Relaxed surfaces of NbW8 (R-3)

Miller indices refer to the conventional cell with roughly a = 7.8 Å, c = 8.3 Å. A slab's termination, or an adsorbate's site, needn't be the most stable one. Unless it was free, the lattice is the bulk crystal's, which may come from another functional.

A (10-10) slab (5 Nb and 40 W atoms), relaxed in r2SCAN:
45
Lattice="7.7946 0 0 0 8.2623 0 0 0 23.7972" pbc="T T F"
Nb 0.002 5.507 7.312
W 7.782 0.032 7.488
W 2.579 0.925 7.476
W 5.193 1.847 7.481
W 0.008 2.729 7.489
W 2.598 3.663 7.49
W 5.173 4.591 7.495
W 2.63 6.424 7.492
W 5.208 7.341 7.484
W 1.3 1.833 9.641
W 6.497 3.692 9.631
W 1.301 4.59 9.646
W 3.897 5.494 9.649
W 6.502 6.43 9.645
W 1.282 7.326 9.639
Nb 3.896 0.003 9.658
W 6.504 0.923 9.651
W 3.899 2.766 9.651
W 2.596 0.918 11.906
W 5.193 1.836 11.903
Nb 0 2.754 11.899
W 2.602 3.673 11.894
W 5.199 4.591 11.891
W 0 5.522 11.896
W 2.588 6.431 11.896
W 5.206 7.339 11.902
W 0 8.249 11.901
W 3.897 0.015 14.148
W 3.896 2.742 14.147
W 1.291 4.585 14.146
Nb 3.899 5.506 14.139
W 6.494 0.919 14.151
W 1.297 1.816 14.166
W 6.495 3.675 14.156
W 6.513 6.445 14.158
W 1.293 7.34 14.152
W 2.622 0.917 16.302
W 5.197 1.845 16.307
W 7.787 2.779 16.308
W 2.601 3.662 16.316
W 5.215 4.583 16.321
W 0.012 5.477 16.309
W 2.587 6.43 16.313
W 5.164 7.347 16.305
Nb 7.793 0.001 16.485

A (2-1-13) slab (5 Nb and 40 W atoms), relaxed in r2SCAN:
45
Lattice="5.2761 0 0 -0.4816 12.2114 0 0 0 23.7971" pbc="T T F"
Nb 4.302 9.494 7.319
W 0.012 0.032 7.492
W 2.869 1.355 7.467
W 0.495 2.724 7.474
W 3.356 4.063 7.485
W 0.951 5.422 7.485
W 3.809 6.747 7.499
W 1.448 8.128 7.493
W 1.883 10.866 7.49
W 2.387 6.097 9.645
W -0.008 7.471 9.627
W 2.869 8.821 9.639
W 0.475 10.178 9.643
W 3.352 11.511 9.635
W 1.44 0.675 9.655
Nb 4.31 2.035 9.661
W 1.908 3.398 9.655
W 4.799 4.752 9.657
W 2.87 1.355 11.907
W 0.482 2.716 11.92
W 3.346 4.061 11.913
W 0.958 5.42 11.908
Nb 3.831 6.782 11.899
W 1.429 8.144 11.889
W 4.317 9.503 11.884
W 1.904 10.848 11.878
W 4.793 12.209 11.89
W 1.428 0.677 14.142
W 2.863 8.811 14.14
W 0.479 10.166 14.142
Nb 3.352 11.529 14.136
W 4.31 2.053 14.162
W 1.911 3.386 14.154
W 4.794 4.743 14.158
W 2.395 6.093 14.17
W 0 7.467 14.153
W 2.856 1.321 16.305
W 0.503 2.697 16.307
W 0.939 5.436 16.304
W 3.853 6.817 16.298
W 1.435 8.142 16.312
W 4.307 9.5 16.312
W 1.892 10.84 16.323
W -0.482 12.209 16.33
Nb 3.36 4.069 16.478

A (10-11) slab (3 Nb and 24 W atoms), relaxed in r2SCAN with the first 11 atoms held:
27
Lattice="5.2761 0 0 -0.4816 5.2541 0 0 0 29.8769" pbc="T T F"
W 2.389 0.703 12.032
Nb 4.313 4.726 12.618
W 1.442 3.496 13.203
W 3.829 2.266 13.783
W 0.963 1.055 14.368
W 2.868 5.08 14.948
W 0 3.845 15.515
W 2.387 2.616 16.095
W 4.797 1.404 16.68
W 1.908 0.175 17.259
Nb 3.831 4.199 17.845
Nb 4.734 5.227 7.492
W 1.869 4.019 8.139
W 4.268 2.838 8.61
W 1.414 1.592 9.114
W 3.827 0.359 9.692
W 0.481 4.368 10.286
W 2.883 3.135 10.873
W 0.016 1.922 11.456
W 0.944 2.979 18.425
W 3.324 1.747 19.009
W 0.466 0.543 19.58
W 2.378 4.544 20.201
W 4.8 3.312 20.789
W 1.934 2.034 21.284
W 4.381 0.849 21.759
W 0.975 4.955 22.284

A (11-20) slab (3 Nb and 24 W atoms), relaxed in r2SCAN with the first 9 atoms held:
27
Lattice="5.2761 0 0 -0.9632 7.0473 0 0 0 25.1809" pbc="T T F"
W 3.831 1.966 11.297
W 0.002 4.309 11.287
W 1.442 6.656 11.302
W 0.963 1.558 12.593
W 2.389 3.915 12.588
W 3.829 6.262 12.603
W 3.35 1.164 13.894
Nb -0.482 3.524 13.894
W 0.963 5.883 13.894
W 0.46 0.74 7.562
W 1.862 3.053 7.576
W 3.307 5.395 7.585
W 2.858 0.368 8.682
W 4.304 2.719 8.688
W 0.463 5.057 8.689
Nb 0.006 0.011 9.995
W 1.455 2.372 9.993
W 2.874 4.699 9.993
W 0.475 0.768 15.194
W 1.915 3.12 15.188
W 3.348 5.488 15.208
W 2.876 0.411 16.475
W 4.328 2.757 16.496
W 0.492 5.104 16.49
W 1.496 2.446 17.591
W 2.899 4.745 17.598
Nb 0.043 0.08 17.74

A (01-12) slab (6 Nb and 48 W atoms), relaxed in r2SCAN:
54
Lattice="5.2761 0 0 0 15.5893 0 0 0 25.351" pbc="T T F"
Nb 0.006 0.096 7.509
W 2.902 1.35 7.958
W 2.877 9.206 7.993
W 0.519 2.593 8.271
W 0.551 10.396 8.322
W 3.389 3.87 8.622
W 3.389 11.662 8.632
W 0.993 5.189 9.004
W 1.006 12.936 8.995
W 3.841 14.298 9.347
W 3.851 6.467 9.356
W 1.439 7.789 9.709
W 1.444 15.584 9.726
W 4.311 9.076 10.104
W 4.307 1.294 10.152
W 1.921 2.593 10.543
W 1.916 10.392 10.56
Nb 4.792 3.907 10.922
Nb 4.789 11.696 10.925
W 2.381 5.219 11.277
W 2.379 13.018 11.306
W 5.262 6.517 11.672
W 5.262 14.305 11.694
W 2.851 7.792 12.059
W 2.858 15.586 12.09
W 0.482 1.292 12.466
W 0.474 9.091 12.475
W 3.349 2.606 12.885
W 3.357 10.396 12.876
W 0.974 3.901 13.261
W 0.98 11.694 13.292
W 3.845 5.182 13.657
W 3.846 12.969 13.679
W 1.452 6.468 14.045
W 1.451 14.268 14.074
Nb 4.318 7.79 14.426
Nb 4.315 15.579 14.429
W 1.911 1.304 14.808
W 1.915 9.094 14.791
W 4.8 2.604 15.199
W 4.797 10.41 15.247
W 2.387 3.902 15.625
W 2.393 11.698 15.642
W 5.267 5.188 16.004
W 5.256 13.019 15.995
W 2.839 14.297 16.347
W 2.826 6.551 16.356
W 0.442 0.028 16.729
W 0.442 7.825 16.719
W 3.28 9.09 17.029
W 3.313 1.305 17.08
W 0.929 2.547 17.393
W 0.955 10.281 17.358
Nb 3.826 3.801 17.842
